Relaxed structures: Mg2C

A uniaxial stress strained Mg2C along [111]. Positive strain is tensile. The atoms and the rest of the lattice relaxed, so that the only stress is the imposed one.

Mg2C (Fm-3m), relaxed in SCAN+rVV10 (VASP):
{"group": "Fm-3m", "cell": {"a": 5.398}, "sites": [["C", "4a", 0, 0, 0], ["Mg", "8c", 0.25, 0.25, 0.25]]}

Mg2C (Fm-3m), -2% uniaxial strain along [111], relaxed in HSE06 (VASP):
{"group": "R-3m", "cell": {"a": 3.846, "c": 9.186}, "sites": [["C", "3a", 0, 0, 0], ["Mg", "6c", 0, 0, 0.2499]]}

Mg2C (Fm-3m), -2% uniaxial strain along [111], relaxed in PBEsol (VASP):
{"group": "R-3m", "cell": {"a": 3.855, "c": 9.207}, "sites": [["C", "3a", 0, 0, 0], ["Mg", "6c", 0, 0, 0.2499]]}

Mg2C (Fm-3m), -2% uniaxial strain along [111], relaxed in r2SCAN (VASP):
{"group": "R-3m", "cell": {"a": 3.847, "c": 9.191}, "sites": [["C", "3a", 0, 0, 0], ["Mg", "6c", 0, 0, 0.2499]]}

Mg2C (Fm-3m), -2% uniaxial strain along [111], relaxed in PBEsol+D3(BJ) (GPAW):
{"group": "R-3m", "cell": {"a": 3.809, "c": 9.1}, "sites": [["C", "3a", 0, 0, 0], ["Mg", "6c", 0, 0, 0.2501]]}

Mg2C (Fm-3m), -2% uniaxial strain along [111], relaxed in SCAN+rVV10 (VASP):
{"group": "R-3m", "cell": {"a": 3.835, "c": 9.162}, "sites": [["C", "3a", 0, 0, 0], ["Mg", "6c", 0, 0, 0.2499]]}

Mg2C (Fm-3m), -2% uniaxial strain along [111], relaxed in vdW-DF-cx (SIESTA):
{"group": "R-3m", "cell": {"a": 3.915, "c": 9.351}, "sites": [["C", "3a", 0, 0, 0], ["Mg", "6c", 0, 0, 0.2499]]}

Mg2C (Fm-3m), -1% uniaxial strain along [111], relaxed in HSE06 (VASP):
{"group": "R-3m", "cell": {"a": 3.836, "c": 9.28}, "sites": [["C", "3a", 0, 0, 0], ["Mg", "6c", 0, 0, 0.2499]]}

Mg2C (Fm-3m), -1% uniaxial strain along [111], relaxed in PBEsol (VASP):
{"group": "R-3m", "cell": {"a": 3.845, "c": 9.301}, "sites": [["C", "3a", 0, 0, 0], ["Mg", "6c", 0, 0, 0.2499]]}

Mg2C (Fm-3m), -1% uniaxial strain along [111], relaxed in r2SCAN (VASP):
{"group": "R-3m", "cell": {"a": 3.838, "c": 9.285}, "sites": [["C", "3a", 0, 0, 0], ["Mg", "6c", 0, 0, 0.2499]]}

Mg2C (Fm-3m), -1% uniaxial strain along [111], relaxed in PBEsol+D3(BJ) (GPAW):
{"group": "R-3m", "cell": {"a": 3.8, "c": 9.193}, "sites": [["C", "3a", 0, 0, 0], ["Mg", "6c", 0, 0, 0.25]]}

Mg2C (Fm-3m), -1% uniaxial strain along [111], relaxed in SCAN+rVV10 (VASP):
{"group": "R-3m", "cell": {"a": 3.826, "c": 9.255}, "sites": [["C", "3a", 0, 0, 0], ["Mg", "6c", 0, 0, 0.2499]]}

Mg2C (Fm-3m), -1% uniaxial strain along [111], relaxed in vdW-DF-cx (SIESTA):
{"group": "R-3m", "cell": {"a": 3.905, "c": 9.446}, "sites": [["C", "3a", 0, 0, 0], ["Mg", "6c", 0, 0, 0.2499]]}

Mg2C (Fm-3m), +1% uniaxial strain along [111], relaxed in HSE06 (VASP):
{"group": "R-3m", "cell": {"a": 3.817, "c": 9.467}, "sites": [["C", "3a", 0, 0, 0], ["Mg", "6c", 0, 0, 0.2502]]}

Mg2C (Fm-3m), +1% uniaxial strain along [111], relaxed in PBEsol (VASP):
{"group": "R-3m", "cell": {"a": 3.826, "c": 9.488}, "sites": [["C", "3a", 0, 0, 0], ["Mg", "6c", 0, 0, 0.2501]]}

Mg2C (Fm-3m), +1% uniaxial strain along [111], relaxed in r2SCAN (VASP):
{"group": "R-3m", "cell": {"a": 3.82, "c": 9.472}, "sites": [["C", "3a", 0, 0, 0], ["Mg", "6c", 0, 0, 0.2502]]}

Mg2C (Fm-3m), +1% uniaxial strain along [111], relaxed in PBEsol+D3(BJ) (GPAW):
{"group": "R-3m", "cell": {"a": 3.782, "c": 9.378}, "sites": [["C", "3a", 0, 0, 0], ["Mg", "6c", 0, 0, 0.25]]}

Mg2C (Fm-3m), +1% uniaxial strain along [111], relaxed in SCAN+rVV10 (VASP):
{"group": "R-3m", "cell": {"a": 3.808, "c": 9.442}, "sites": [["C", "3a", 0, 0, 0], ["Mg", "6c", 0, 0, 0.2502]]}

Mg2C (Fm-3m), +1% uniaxial strain along [111], relaxed in vdW-DF-cx (SIESTA):
{"group": "R-3m", "cell": {"a": 3.885, "c": 9.637}, "sites": [["C", "3a", 0, 0, 0], ["Mg", "6c", 0, 0, 0.2502]]}

Mg2C (Fm-3m), +2% uniaxial strain along [111], relaxed in HSE06 (VASP):
{"group": "R-3m", "cell": {"a": 3.808, "c": 9.561}, "sites": [["C", "3a", 0, 0, 0], ["Mg", "6c", 0, 0, 0.2504]]}

Mg2C (Fm-3m), +2% uniaxial strain along [111], relaxed in PBEsol (VASP):
{"group": "R-3m", "cell": {"a": 3.817, "c": 9.582}, "sites": [["C", "3a", 0, 0, 0], ["Mg", "6c", 0, 0, 0.2504]]}

Mg2C (Fm-3m), +2% uniaxial strain along [111], relaxed in r2SCAN (VASP):
{"group": "R-3m", "cell": {"a": 3.811, "c": 9.566}, "sites": [["C", "3a", 0, 0, 0], ["Mg", "6c", 0, 0, 0.2504]]}

Mg2C (Fm-3m), +2% uniaxial strain along [111], relaxed in PBEsol+D3(BJ) (GPAW):
{"group": "R-3m", "cell": {"a": 3.773, "c": 9.471}, "sites": [["C", "3a", 0, 0, 0], ["Mg", "6c", 0, 0, 0.2502]]}

Mg2C (Fm-3m), +2% uniaxial strain along [111], relaxed in SCAN+rVV10 (VASP):
{"group": "R-3m", "cell": {"a": 3.799, "c": 9.536}, "sites": [["C", "3a", 0, 0, 0], ["Mg", "6c", 0, 0, 0.2504]]}

Mg2C (Fm-3m), +2% uniaxial strain along [111], relaxed in vdW-DF-cx (SIESTA):
{"group": "R-3m", "cell": {"a": 3.874, "c": 9.732}, "sites": [["C", "3a", 0, 0, 0], ["Mg", "6c", 0, 0, 0.2503]]}

Mg2C (Fm-3m), +2% uniaxial strain along [111], other dimensions held, relaxed in HSE06 (VASP):
{"group": "R-3m", "cell": {"a": 3.827, "c": 9.561}, "sites": [["C", "3a", 0, 0, 0], ["Mg", "6c", 0, 0, 0.2503]]}

Mg2C (Fm-3m), +2% uniaxial strain along [111], other dimensions held, relaxed in PBEsol (VASP):
{"group": "R-3m", "cell": {"a": 3.835, "c": 9.582}, "sites": [["C", "3a", 0, 0, 0], ["Mg", "6c", 0, 0, 0.2503]]}

Mg2C (Fm-3m), +2% uniaxial strain along [111], other dimensions held, relaxed in r2SCAN (VASP):
{"group": "R-3m", "cell": {"a": 3.829, "c": 9.566}, "sites": [["C", "3a", 0, 0, 0], ["Mg", "6c", 0, 0, 0.2504]]}

Mg2C (Fm-3m), +2% uniaxial strain along [111], other dimensions held, relaxed in PBEsol+D3(BJ) (GPAW):
{"group": "R-3m", "cell": {"a": 3.791, "c": 9.471}, "sites": [["C", "3a", 0, 0, 0], ["Mg", "6c", 0, 0, 0.2502]]}

Mg2C (Fm-3m), +2% uniaxial strain along [111], other dimensions held, relaxed in SCAN+rVV10 (VASP):
{"group": "R-3m", "cell": {"a": 3.817, "c": 9.536}, "sites": [["C", "3a", 0, 0, 0], ["Mg", "6c", 0, 0, 0.2503]]}

Mg2C (Fm-3m), +2% uniaxial strain along [111], other dimensions held, relaxed in vdW-DF-cx (SIESTA):
{"group": "R-3m", "cell": {"a": 3.895, "c": 9.732}, "sites": [["C", "3a", 0, 0, 0], ["Mg", "6c", 0, 0, 0.2503]]}
